Relaxed structures: amorphous SiO2/HfO2 with an oxide layer of 75% Ti and 25% Ra

Each slab has the added oxide between SiO2 below and HfO2 above. Learned potentials melted, quenched and relaxed it. DFT then relaxed only its middle, for up to 12 steps.

A slab (Hf24O110Ra2Si24Ti6), relaxed in r2SCAN:
166
Lattice="10.5 0 0 0 10.5 0 0 0 29" pbc="T T F"
O 6.755 5.609 5.209
O 3.919 6.022 5.199
O 9.316 6.219 5.216
O 10.026 8.776 5.215
O 8.464 3.611 5.383
O 1.366 6.71 5.382
O 8.96 0.891 5.598
Si 8.218 5.173 5.782
Si 10.4 7.28 5.783
O 2.693 2.35 5.896
Si 5.292 5.45 5.883
O 5.055 3.831 5.95
O 0.951 0.298 6.063
Si 9.948 10.167 6.066
Si 2.692 6.386 6.233
Si 8.991 2.382 6.302
O 4.995 1.237 6.59
Si 4.161 2.634 6.568
O 0.071 2.704 6.575
Si 1.38 1.749 6.661
O 3.12 7.67 7.127
O 5.401 6.365 7.249
O 5.299 9.043 7.202
O 2.547 5.173 7.327
O 8.339 5.241 7.401
O 10.437 7.407 7.414
O 9.418 9.768 7.564
Si 5.199 0.071 7.716
O 8.08 2.36 7.656
Si 4.609 7.704 7.785
O 3.86 3.095 8.09
O 1.715 1.569 8.225
O 6.625 0.3 8.424
Si 9.597 8.398 8.414
O 3.906 0.121 8.695
Si 3.162 4.442 8.654
O 8.208 7.57 8.683
Si 8.342 5.941 8.842
Si 7.474 1.581 8.941
Si 2.509 0.621 9.299
O 4.915 7.669 9.349
O 4.351 5.177 9.447
O 6.905 5.687 9.595
O 1.843 9.718 9.742
O 6.5 2.565 9.817
O 1.983 4.511 9.758
O 9.491 5.335 9.811
O 10.212 8.454 9.876
O 8.655 1.117 9.982
Si 5.444 6.255 9.988
O 2.64 1.492 10.631
O 1.95 7.157 10.569
Si 1.137 8.57 10.609
Si 2.011 5.584 10.99
Si 6.14 2.701 11.403
O 9.623 3.164 11.367
Si 9.676 4.798 11.354
Si 8.913 1.722 11.472
O 5.211 6.529 11.544
O 0.686 5.205 11.845
O 4.862 1.874 11.868
O 5.899 4.19 11.898
Si 3.315 1.467 12.104
O 3.187 5.205 12.065
O 0.779 8.982 12.13
O 7.442 2 12.161
O 8.619 5.525 12.312
O 9.639 0.624 12.446
Si 4.9 5.309 12.626
O 3.523 10.471 12.74
O 2.382 2.39 13.03
Si 10.482 9.894 13.211
Ti 2.186 4.47 13.8
O 5.824 6.081 13.839
O 4.273 4.316 13.917
Ti 7.974 6.117 13.948
O 1.165 0.12 14.062
O 0.388 3.689 14.134
O 7.439 7.878 14.297
O 9.641 9.116 14.304
O 1.989 5.99 14.423
Ti 2.991 9.966 14.395
Ti 1.218 2.057 14.732
Ra 7.536 0.882 14.806
O 7.484 4.444 14.828
O 3.746 8.421 14.862
O 9.393 6.06 15.067
Ti 5.596 4.57 15.275
Hf 5.658 7.776 15.438
O 3.047 0.852 15.515
O 10.194 1.924 15.637
O 2.332 3.344 15.58
Hf 9.416 3.928 15.773
Ti 8.967 8.182 15.934
O 5.919 9.663 16.001
O 5.416 2.955 16.118
O 5.068 5.942 16.298
O 7.425 7.149 16.573
O 8.346 9.657 16.665
O 8.043 2.824 16.762
Hf 3.6 2.349 16.882
Ra 1.919 6.158 17.022
O 10.126 7.798 17.392
O 10.256 4.457 17.47
O 5.305 1.063 17.926
O 5.278 8.041 17.9
O 3.469 4.038 17.954
Hf 6.601 9.752 17.961
Hf 6.808 2.619 18.283
O 2.7 1.545 18.419
O 6.188 4.58 18.364
Hf 6.803 6.53 18.362
O 7.792 0.749 18.76
O 7.715 8.364 19.024
O 8.487 6 19.216
O 3.192 6.319 19.353
Hf 9.633 7.889 19.359
O 8.356 3.047 19.533
Hf 9.819 4.506 19.455
Hf 4.448 4.674 19.496
O 2.956 9.579 19.522
Hf 4.041 0.765 19.582
Hf 9.534 1.185 19.633
Hf 4.118 8.037 19.604
O 10.32 9.819 19.865
O 0.328 2.719 19.996
O 5.265 2.725 19.984
O 0.339 6.277 19.978
O 5.536 9.772 19.951
O 5.612 6.407 20.061
O 4.305 1.03 21.654
O 9.555 1.035 21.651
O 4.309 4.531 21.654
O 9.559 4.537 21.653
O 4.311 8.036 21.657
O 9.562 8.029 21.654
O 1.58 1.03 21.847
O 1.584 4.531 21.849
O 6.834 4.532 21.848
O 1.589 8.03 21.848
O 6.836 8.029 21.85
O 6.83 1.031 21.851
Hf 0.466 2.781 22.135
Hf 5.716 2.782 22.138
Hf 0.468 6.282 22.138
Hf 5.72 6.28 22.138
Hf 0.469 9.779 22.134
Hf 5.717 9.78 22.139
Hf 3.051 1.029 23.236
Hf 8.301 1.031 23.236
Hf 3.051 4.528 23.238
Hf 8.303 4.531 23.237
Hf 3.055 8.029 23.239
Hf 8.305 8.03 23.238
O 4.343 2.78 23.606
O 9.593 2.783 23.604
O 4.346 6.278 23.607
O 9.597 6.281 23.61
O 4.346 9.782 23.612
O 9.595 9.783 23.602
O 1.902 2.778 23.664
O 7.153 2.783 23.665
O 1.905 6.281 23.668
O 7.156 6.28 23.667
O 1.904 9.779 23.663
O 7.155 9.779 23.664

A slab (Hf24O110Ra2Si24Ti6), relaxed in r2SCAN:
166
Lattice="10.5 0 0 0 10.5 0 0 0 29" pbc="T T F"
O 10.09 9.16 5.118
O 9.346 1.275 5.202
O 10.116 6.56 5.188
O 9.196 4.045 5.334
O 2.081 8.043 5.427
Si 0.441 7.893 5.699
O 7.469 5.895 5.868
Si 9.2 10.285 5.894
Si 9.087 5.543 5.979
O 4.703 9.292 6.018
O 7.614 9.796 5.99
Si 9.341 2.633 6.123
O 5.853 1.203 6.184
O 4.55 5.86 6.175
Si 3.198 8.731 6.5
Si 6.062 10.117 6.529
O 5.995 3.833 6.645
Si 6.083 5.442 6.641
O 0.166 2.857 7.025
Si 6.465 2.39 7.127
O 8.076 2.392 7.103
O 2.293 9.936 7.094
O 0.282 7.858 7.341
O 10.027 10.475 7.299
O 1.754 5.787 7.442
Si 3.392 6.002 7.376
O 9.614 5.577 7.556
O 3.493 7.612 7.652
Si 1.002 10.329 7.994
O 6.267 6.156 8.084
O 6.15 9.936 8.146
Si 0.398 6.431 8.151
O 3.85 4.76 8.345
O 1.461 1.271 8.575
O 6.029 2.026 8.645
Si 0.568 2.601 8.567
O 1.459 3.778 9.182
Si 6.396 0.565 9.271
O 9.693 2.59 9.401
O 0.961 9.571 9.448
Si 2.922 4.298 9.568
O 7.96 0.558 9.664
Si 6.585 6.026 9.699
O 0.298 6.374 9.741
O 7.906 6.932 9.963
O 6.888 4.494 10.187
Si 8.984 1.565 10.409
O 3.697 3.171 10.378
O 2.733 5.691 10.355
O 5.494 0.179 10.556
O 5.351 6.505 10.718
Si 1.388 6.366 10.943
Si 0.439 9.781 10.993
O 10.146 0.733 11.117
O 9.704 8.736 11.051
Si 8.415 7.838 11.222
O 1.674 7.89 11.306
O 7.15 8.814 11.44
O 8.116 2.439 11.463
Si 7.042 3.664 11.583
Si 5.886 9.704 11.779
Si 4.054 2.913 11.92
O 5.655 2.932 12.038
O 4.655 8.632 12.141
Si 4.891 6.982 12.214
O 1.129 5.448 12.277
O 3.397 1.508 12.361
O 1.377 10.063 12.375
O 8.723 6.913 12.5
O 3.399 4.055 12.852
O 7.524 4.482 12.858
O 3.399 6.598 12.938
O 6.196 0.032 13.116
Ti 2.222 8.412 13.056
Si 2.396 5.239 13.302
O 5.936 6.609 13.339
Ti 2.468 0.893 13.779
Ti 7.699 6.195 13.801
O 1.252 7.701 14.184
O 3.105 9.642 14.281
O 1.332 1.952 14.648
Hf 5.128 10.098 14.71
Ra 7.982 2.486 14.752
O 1.905 4.939 14.799
O 3.996 1.305 14.964
O 8.409 5.165 15.189
O 7.805 7.536 15.162
O 5.311 8.535 15.86
O 6.225 0.576 16.04
Hf 1.304 3.446 16.058
O 9.867 3.237 16.436
O 5.98 3.213 16.524
Ti 8.482 6.523 16.469
Ti 4.806 1.833 16.674
O 3.173 2.936 16.718
Ra 2.454 8.068 16.734
O 10.074 7.3 16.913
Hf 6.088 9.111 17.578
O 4.411 0.102 17.687
O 1.262 4.792 17.926
O 7.896 4.992 17.934
O 7.629 7.587 17.944
O 0.695 9.851 18.017
O 8.06 10.098 17.982
O 1.065 2.325 18.151
Ti 6.267 3.842 18.348
Hf 9.557 8.733 18.322
O 4.587 4.966 18.355
O 4.715 8.004 18.39
Hf 9.622 3.301 18.458
O 7.692 2.443 18.604
O 4.891 2.404 18.69
Hf 2.931 3.446 18.689
O 2.421 7.169 19.361
Hf 1.011 0.674 19.536
Hf 0.948 5.944 19.639
O 9.737 7.162 19.634
Hf 4.264 0.555 19.666
Hf 8.035 0.719 19.655
Hf 7.838 6.17 19.693
Hf 4.379 6.502 19.66
O 9.787 1.804 19.805
O 2.725 1.89 19.927
O 6.181 10.27 19.947
O 9.719 4.604 20.023
O 6.486 4.467 20.091
O 9.623 9.847 20.111
O 2.688 9.909 20.105
O 2.633 4.73 20.196
O 6.231 7.098 20.198
O 4.463 0.545 21.768
O 7.963 0.549 21.766
O 0.951 0.55 21.764
O 0.946 5.798 21.761
O 4.462 5.795 21.763
O 7.95 5.8 21.764
O 0.952 3.274 21.955
O 4.455 3.269 21.952
O 7.952 3.273 21.957
O 0.957 8.524 21.95
O 4.46 8.522 21.956
O 7.958 8.523 21.961
Hf 2.703 4.388 22.242
Hf 6.204 4.392 22.247
Hf 9.701 4.393 22.245
Hf 2.708 9.64 22.247
Hf 6.21 9.64 22.25
Hf 9.708 9.645 22.248
Hf 0.952 1.808 23.346
Hf 4.456 1.807 23.347
Hf 7.955 1.807 23.347
Hf 0.954 7.058 23.341
Hf 4.457 7.054 23.344
Hf 7.957 7.055 23.348
O 2.705 0.516 23.715
O 6.211 0.517 23.719
O 9.708 0.516 23.721
O 2.704 5.765 23.706
O 6.205 5.765 23.72
O 9.701 5.766 23.716
O 2.704 2.957 23.772
O 6.201 2.958 23.776
O 9.702 2.959 23.774
O 2.705 8.205 23.773
O 6.205 8.207 23.778
O 9.71 8.208 23.774

A slab (Hf24O110Ra2Si24Ti6), relaxed in r2SCAN:
166
Lattice="10.5 0 0 0 10.5 0 0 0 29" pbc="T T F"
O 8.869 8.301 5.087
O 10.175 5.834 5.208
O 0.759 0.532 5.344
O 6.502 7.397 5.334
O 6.655 10.052 5.337
O 0.396 3.266 5.39
O 6.299 2.237 5.473
O 8.28 4 5.488
O 0.887 8.255 5.649
Si 7.415 8.677 5.731
Si 10.03 7.358 5.775
Si 9.808 4.388 5.883
O 5.803 4.938 5.886
Si 6.811 3.659 6.08
Si 0.844 1.93 6.195
Si 6.358 0.833 6.318
Si 0.954 9.727 6.33
Si 6.037 6.415 6.529
O 2.39 1.992 6.758
O 4.859 0.7 7.034
O 2.43 9.941 6.998
O 7.738 0.859 7.217
O 4.779 7.23 7.171
O 9.678 7.114 7.338
O 10.222 1.77 7.394
O 7.6 8.695 7.373
O 10.159 9.803 7.352
Si 3.263 0.778 7.468
O 9.866 4.404 7.497
O 6.827 3.411 7.676
O 7.197 6.24 7.688
Si 9.21 0.554 7.864
Si 8.287 7.394 8.106
O 2.878 5.903 8.238
O 4.265 3.652 8.495
Si 3.914 7.117 8.514
O 1.619 3.691 8.695
Si 5.802 3.347 8.946
Si 0.12 4.255 8.9
O 3.307 0.95 9.048
Si 2.976 4.47 8.979
O 3.131 8.342 9.264
O 8.993 0.482 9.454
O 5.84 1.818 9.473
O 0.244 5.705 9.585
O 8.731 7.485 9.623
O 4.888 6.617 9.81
Si 4.62 0.907 10.008
O 9.957 3.262 9.981
O 0.742 8.252 10.041
O 6.026 4.34 10.223
Si 10.194 7.049 10.237
O 5.094 9.868 10.169
O 3.322 4.707 10.541
Si 2.22 8.592 10.627
Si 4.823 5.307 10.81
Si 8.733 0.411 11.041
O 2.285 10.092 11.295
O 4.051 1.521 11.399
Si 10.45 2.739 11.435
O 7.199 0.293 11.512
O 1.407 2.034 11.474
Ti 6.072 9.387 11.629
O 9.456 9.576 11.604
O 7.135 7.944 11.701
O 9.333 1.661 11.846
O 9.855 6.795 11.804
O 2.471 7.654 11.936
Si 2.597 1.051 11.964
O 4.896 5.35 12.442
O 10.435 3.96 12.485
Ti 8.822 8.156 12.463
O 2.457 4.395 13.06
O 5.253 9.637 13.226
O 2.814 1.15 13.593
Si 0.967 4.323 13.682
Si 3.864 4.949 13.676
Hf 1.756 7.453 13.8
O 10.344 8.42 13.853
O 7.853 8.783 14.033
O 0.658 5.825 14.236
O 3.503 6.325 14.487
O 4.344 3.627 14.556
Ti 6.261 9.636 14.74
O 0.737 3.301 14.898
Ti 3.747 1.914 14.983
Ti 9.373 9.526 15.009
O 10.322 0.539 15.1
O 2.277 8.524 15.338
O 7.672 0.185 15.537
O 5.215 0.832 15.581
O 5.668 8.35 15.773
Ra 9.228 5.615 16.058
Hf 0.571 1.861 16.318
O 2.619 1.89 16.381
Hf 3.808 7.966 16.447
O 9.435 8.455 16.47
O 7.008 2.958 16.594
Ti 6.688 1.234 16.773
O 9.859 3.165 17.236
O 3.6 6.542 17.698
O 0.245 0.387 17.922
O 3.97 9.356 17.89
O 7.835 0.225 18.068
O 4.583 4.266 18.348
O 7.745 5.277 18.3
Hf 9.277 9.235 18.27
Hf 6.456 3.747 18.424
O 0.315 5.549 18.419
O 5.885 1.739 18.56
Hf 9.852 3.835 19.089
O 8.055 8.017 19.124
O 0.284 8.538 19.404
Hf 4.059 5.896 19.537
O 0.663 2.45 19.635
O 8.045 2.84 19.582
Ra 3.41 2.38 19.65
O 5.46 7.424 19.777
Hf 4.139 9.014 19.776
Hf 0.605 0.459 19.871
Hf 7.341 0.945 19.879
Hf 0.881 6.679 19.942
Hf 7.408 6.419 19.957
O 2.733 7.557 19.969
O 9.185 10.486 20.331
O 5.915 4.931 20.363
O 2.342 5.054 20.387
O 2.449 10.325 20.368
O 5.735 10.278 20.421
O 9.305 5.383 20.474
O 0.554 1.12 22.057
O 4.058 1.115 22.057
O 7.563 1.119 22.061
O 0.558 6.371 22.069
O 4.06 6.366 22.066
O 7.566 6.368 22.065
O 0.561 3.843 22.265
O 4.058 3.839 22.255
O 7.563 3.842 22.26
O 0.562 9.09 22.257
O 4.063 9.088 22.251
O 7.566 9.091 22.255
Hf 5.811 4.956 22.546
Hf 2.313 10.205 22.537
Hf 5.814 10.206 22.54
Hf 9.313 10.21 22.543
Hf 2.311 4.957 22.553
Hf 9.312 4.96 22.554
Hf 0.56 2.368 23.647
Hf 4.059 2.368 23.642
Hf 7.561 2.37 23.647
Hf 4.064 7.622 23.647
Hf 7.565 7.622 23.648
Hf 0.563 7.624 23.652
O 2.308 1.075 24.008
O 5.81 1.075 24.013
O 9.31 1.077 24.018
O 2.313 6.329 24.023
O 5.816 6.326 24.018
O 9.312 6.33 24.027
O 2.312 3.516 24.08
O 5.807 3.517 24.07
O 9.31 3.519 24.079
O 2.316 8.771 24.07
O 5.814 8.768 24.069
O 9.314 8.773 24.075

A slab (Hf24O110Ra2Si24Ti6), relaxed in r2SCAN:
166
Lattice="10.5 0 0 0 10.5 0 0 0 29" pbc="T T F"
O 4.819 0.511 5.149
O 2.461 5.691 5.313
O 5.513 8.206 5.301
O 1.726 8.403 5.416
O 7.354 10.024 5.417
O 10.147 10.12 5.389
O 2.208 0.648 5.477
O 3.628 3.132 5.503
O 5.112 5.533 5.49
O 7.657 6.452 5.455
O 10.402 6.494 5.683
Si 5.764 9.775 5.745
Si 3.611 1.467 5.826
Si 3.704 4.766 5.916
Si 6.106 6.777 5.893
Si 1.202 9.896 5.896
Si 1.471 6.856 5.951
Si 8.765 9.824 6.234
Si 8.962 6.721 6.425
O 8.879 8.307 6.83
O 8.666 0.412 7.424
O 3.866 1.414 7.426
O 5.441 9.821 7.352
O 3.632 4.993 7.537
O 6.324 6.992 7.499
O 1.096 9.805 7.5
O 8.414 3.063 7.571
O 1.766 6.825 7.56
O 8.94 5.704 7.705
Si 5.03 0.634 8.243
Si 7.987 1.631 8.22
O 6.371 1.542 8.293
Si 3.048 6.274 8.381
Si 8.961 4.293 8.501
O 4.09 7.516 8.579
O 0.458 1.486 8.66
O 0.04 3.918 8.862
Si 5.636 7.211 8.946
Si 0.835 10.444 8.949
O 4.431 0.567 9.7
Si 0.741 2.726 9.651
O 8.441 1.329 9.771
O 8.086 4.36 9.846
O 5.706 5.78 9.761
O 6.154 8.418 9.823
O 10.141 9.764 9.766
O 2.681 5.781 9.913
O 2.35 2.585 9.956
O 2.035 10.477 10.055
Si 3.078 1.167 10.382
Si 8.944 10.493 10.575
Ti 6.599 4.627 10.822
O 7.969 9.325 10.879
O 5.821 2.924 10.987
O 10.493 2.698 11.09
Si 6.371 9.121 11.331
Si 2.808 5.62 11.523
O 6.18 0.264 11.696
O 4.777 8.693 11.776
O 3.703 1.419 11.856
Si 5.344 1.635 11.882
O 9.355 0.592 12.079
O 1.489 4.838 12.093
O 4.057 4.767 12.145
O 7.233 5.822 12.101
Si 9.574 2.186 12.302
O 2.876 7.056 12.34
O 8.159 2.964 12.553
O 6.966 8.353 12.774
Si 4.134 7.868 12.956
Si 6.874 6.824 13.304
O 5.659 2.091 13.423
Ti 1.327 3.736 13.522
O 0.049 2.395 13.595
O 5.212 6.704 13.617
Si 7.057 2.884 13.817
O 6.453 4.37 14.053
Hf 4.469 4.691 14.136
O 3.87 8.828 14.245
O 2.912 3.178 14.355
Ra 8.098 9.959 14.621
O 7.685 6.899 14.728
O 0.571 4.699 14.795
O 7.764 2.027 14.941
O 3.07 5.898 15.104
O 2.834 0.365 15.923
Ti 4.181 9.479 15.901
O 10.351 0.173 15.959
O 4.787 3.846 16.055
Ti 1.644 5.605 16.119
O 5.575 0.037 16.232
O 10.451 6.662 16.341
Hf 3.224 2.533 16.384
Ra 9.66 2.897 16.393
Hf 8.394 6.385 16.54
O 7.596 4.543 16.587
Ti 1.251 0.013 16.888
O 1.984 3.943 16.887
O 4.52 7.995 16.922
O 1.527 1.666 17.69
Hf 5.958 4.027 17.693
O 8.786 8.174 17.679
O 7.042 2.196 18.013
O 4.458 2.32 17.99
O 1.882 6.256 17.957
O 6.749 6.276 18.006
O 1.262 9.054 18.044
Hf 5.594 0.628 18.256
O 6.425 9.173 18.342
O 9.393 5.578 18.387
Hf 0.109 7.289 18.418
Ti 5.436 7.598 18.472
O 3.848 10.219 18.57
O 4.555 5.15 18.755
O 9.069 0.307 19.302
O 9.886 2.846 19.274
Hf 1.21 2.314 19.543
Hf 8.114 9.122 19.544
Hf 2.923 5.791 19.605
O 3.988 7.645 19.648
Hf 8.112 2.05 19.71
Hf 7.979 5.909 19.736
Hf 2.579 9.229 19.683
O 7.105 4.044 19.965
O 6.601 0.58 20.127
O 1.786 4.118 20.116
O 1.487 7.468 20.142
O 9.332 7.554 20.054
O 1.509 0.442 20.204
O 6.71 7.489 20.196
O 2.751 2.265 21.796
O 8.004 2.266 21.814
O 2.747 5.764 21.795
O 7.999 5.769 21.813
O 2.753 9.278 21.797
O 8.008 9.275 21.814
O 0.222 2.265 22
O 5.478 2.268 22.006
O 0.219 5.764 21.997
O 5.473 5.769 22
O 0.225 9.267 22.002
O 5.479 9.27 22.005
Hf 1.339 0.517 22.282
Hf 6.593 0.519 22.299
Hf 1.335 4.015 22.279
Hf 6.589 4.018 22.296
Hf 1.334 7.516 22.278
Hf 6.588 7.518 22.297
Hf 3.998 2.267 23.387
Hf 9.256 2.263 23.396
Hf 3.997 5.767 23.384
Hf 9.253 5.763 23.396
Hf 4.001 9.27 23.385
Hf 9.258 9.265 23.397
O 2.705 7.519 23.747
O 2.708 0.522 23.757
O 5.148 0.517 23.819
O 7.962 0.518 23.775
O 10.405 0.514 23.817
O 2.704 4.019 23.753
O 5.144 4.02 23.814
O 7.958 4.017 23.77
O 10.401 4.014 23.814
O 5.144 7.518 23.815
O 7.959 7.518 23.77
O 10.401 7.512 23.812

A slab (Hf24O110Ra2Si24Ti6), relaxed in r2SCAN:
166
Lattice="10.5 0 0 0 10.5 0 0 0 29" pbc="T T F"
O 3.032 5.545 5.201
O 1.016 7.548 5.236
O 3.666 2.724 5.278
O 10.329 9.98 5.427
O 8.821 7.913 5.503
O 6.169 8.656 5.626
O 4.324 0.111 5.663
O 1.853 0.997 5.809
O 9.912 2.078 5.923
O 6.963 6.157 5.866
Si 2.386 6.914 5.883
O 3.54 8.05 5.864
Si 10.304 8.427 5.905
Si 3.625 4.202 5.968
Si 3.38 1.358 6.13
Si 0.332 0.782 6.245
Si 7.364 7.682 6.17
Si 4.714 9.126 6.207
O 5.187 4.408 6.335
O 7.902 3.769 6.355
O 10.488 4.592 6.647
Si 6.7 4.818 6.712
Si 9.413 3.357 6.79
O 2.556 3.998 7.191
O 1.871 6.428 7.367
O 10.494 8.426 7.535
Si 1.29 4.928 7.603
O 3.558 1.579 7.737
O 0.295 0.471 7.848
O 7.48 7.823 7.769
O 4.841 9.188 7.809
O 6.757 5.049 8.324
O 9.469 2.91 8.351
Si 10.331 9.633 8.624
O 4.723 3.605 8.951
O 5.573 0.891 9.112
Si 4.38 2.016 9.08
O 0.893 4.614 9.123
O 8.831 9.627 9.201
Si 5.115 9.828 9.243
Si 7.729 8.418 9.252
Si 10.102 3.725 9.6
Si 5.754 4.703 9.572
O 0.987 9.325 9.688
O 6.346 8.988 9.867
O 3.671 9.714 10
O 4.916 5.991 10.142
O 9.066 4.782 10.202
O 8.275 7.265 10.209
O 2.709 7.405 10.488
Si 2.309 8.977 10.504
O 3.761 1.792 10.586
O 0.134 2.682 10.695
O 6.51 4.075 10.851
Si 8.932 6.118 11.113
Si 3.998 6.752 11.249
O 10.38 6.548 11.672
Si 4.311 1.225 12.03
O 1.883 9.384 12.006
O 4.761 7.869 12.114
O 5.333 10.465 12.051
Si 0.699 2.774 12.211
O 2.175 3.516 12.268
O 3.225 5.74 12.283
O 7.921 5.739 12.328
Si 6.852 4.503 12.405
O 0.584 1.259 12.734
Hf 1.198 5.553 12.71
O 5.003 2.496 12.77
Si 5.517 9.079 12.935
Si 1.686 0.1 13.045
O 3.083 0.891 13.006
O 10.437 3.967 13.022
O 5.47 5.005 13.119
Ti 3.88 3.996 13.156
O 7.039 8.656 13.21
O 7.463 3.327 13.314
O 1.329 6.336 14.427
O 4.775 9.263 14.386
Ti 6.336 2.324 14.549
O 1.313 9.972 14.458
O 6.872 0.691 14.797
O 3.449 4.078 14.822
Ti 7.682 7.957 14.844
O 9.431 7.509 14.907
O 6.972 6.429 15.166
O 4.678 1.857 15.321
Ra 9.135 4.689 15.36
Ra 4.308 6.529 15.557
Ti 0.635 7.497 15.821
Hf 5.288 10.484 15.93
O 7.033 3.144 16.042
Ti 1.552 0.077 16.186
O 1.697 1.861 16.256
O 6.846 8.919 16.321
O 2.299 8.165 16.405
O 10.482 9.204 16.618
O 3.338 10.391 16.589
Hf 3.329 2.897 16.973
O 0.342 6.341 17.13
O 2.23 4.446 17.529
O 5.2 1.872 17.675
O 4.986 4.577 17.787
O 8.229 4.722 17.878
Hf 6.63 3.486 17.963
O 5.167 9.721 18.044
O 8.616 10.296 18.094
O 1.382 10.355 18.148
Hf 3.043 8.916 18.18
Hf 7.13 8.876 18.328
O 3.839 7.122 18.396
Ti 10.346 9.002 18.442
O 8.946 7.779 18.723
O 3.103 2.11 18.931
Hf 1.507 5.763 18.885
O 1.326 7.905 18.997
O 6.558 7.112 19.083
O 10.282 2.185 19.299
Hf 5.053 0.831 19.388
O 6.945 2.09 19.426
Hf 4.926 5.824 19.435
Hf 8.399 5.918 19.402
Hf 8.674 1.077 19.58
Hf 1.466 1.221 19.595
O 10.298 5.192 19.827
O 3.314 10.16 19.924
O 6.696 4.739 19.959
O 3.152 5.033 20
O 6.745 10.097 19.974
O 10.264 10.133 20.035
O 1.494 0.835 21.611
O 5.001 0.837 21.606
O 8.504 0.831 21.615
O 1.49 6.082 21.611
O 4.999 6.082 21.608
O 8.495 6.081 21.611
O 1.494 3.558 21.8
O 4.997 3.561 21.8
O 8.494 3.553 21.8
O 1.498 8.81 21.803
O 5.002 8.812 21.791
O 8.504 8.807 21.803
Hf 3.245 4.678 22.093
Hf 6.748 4.678 22.095
Hf 10.243 4.677 22.093
Hf 3.251 9.929 22.089
Hf 6.755 9.93 22.089
Hf 10.251 9.93 22.1
Hf 1.496 2.093 23.192
Hf 4.998 2.095 23.19
Hf 8.496 2.093 23.196
Hf 1.495 7.344 23.192
Hf 4.998 7.347 23.184
Hf 8.497 7.342 23.193
O 3.252 0.805 23.557
O 6.749 0.806 23.559
O 10.251 0.804 23.572
O 3.245 3.246 23.62
O 6.746 3.247 23.624
O 10.245 3.245 23.621
O 3.246 6.057 23.557
O 6.748 6.056 23.563
O 10.245 6.053 23.563
O 3.251 8.496 23.614
O 6.746 8.497 23.615
O 10.248 8.495 23.628
